Relaxed surfaces of TiCs2Mo3O12 (P1)

Miller indices refer to the conventional cell with roughly a = 8.2 Å, b = 10.2 Å, c = 4.9 Å, alpha = 99.0°, beta = 72.6°, gamma = 73.8°. A slab's termination, or an adsorbate's site, needn't be the most stable one. Unless it was free, the lattice is the bulk crystal's, which may come from another functional.

A (010) slab (4 Cs, 6 Mo, 24 O and 2 Ti atoms), relaxed in r2SCAN with the first 15 atoms held:
36
Lattice="4.9494 0 0 -2.4322 8.2479 0 0 0 32.7182" pbc="T T F"
O 0.958 2.178 12.639
O 0.968 4.88 12.58
O 2.928 6.827 13.176
O 3.592 3.451 13.312
Mo 2.152 2.55 13.976
O 2.677 1.099 14.734
O 1.424 3.481 15.227
Cs 0.2 6.321 15.26
O -2.005 7.333 17.458
Cs 1.795 1.958 17.838
O 1.621 4.998 18.109
Mo 2.265 6.44 18.776
O 0.886 7.393 19.49
O 3.974 2.448 19.913
O -1.413 6.018 20.023
O 3.133 3.784 8.245
O 1.915 1.32 8.683
Cs -0.488 6.553 8.676
Mo 2.459 2.756 9.446
O 1.05 3.625 10.221
O 1.726 6.936 10.633
O 3.698 2.293 10.725
O -1.288 4.947 11.087
Ti -0.156 3.455 11.748
Mo 2.313 5.892 11.874
O 0.959 0.435 20.336
Ti -0.335 7.208 21.044
Mo -0.377 1.394 21.126
O 3.212 0.405 21.834
O 0.777 5.967 21.958
O 0.215 2.321 22.457
O -1.538 7.234 22.582
Mo 1.992 6.329 23.293
O 2.521 4.849 23.979
Cs 2.463 1.855 24.325
O 1.31 7.284 24.549
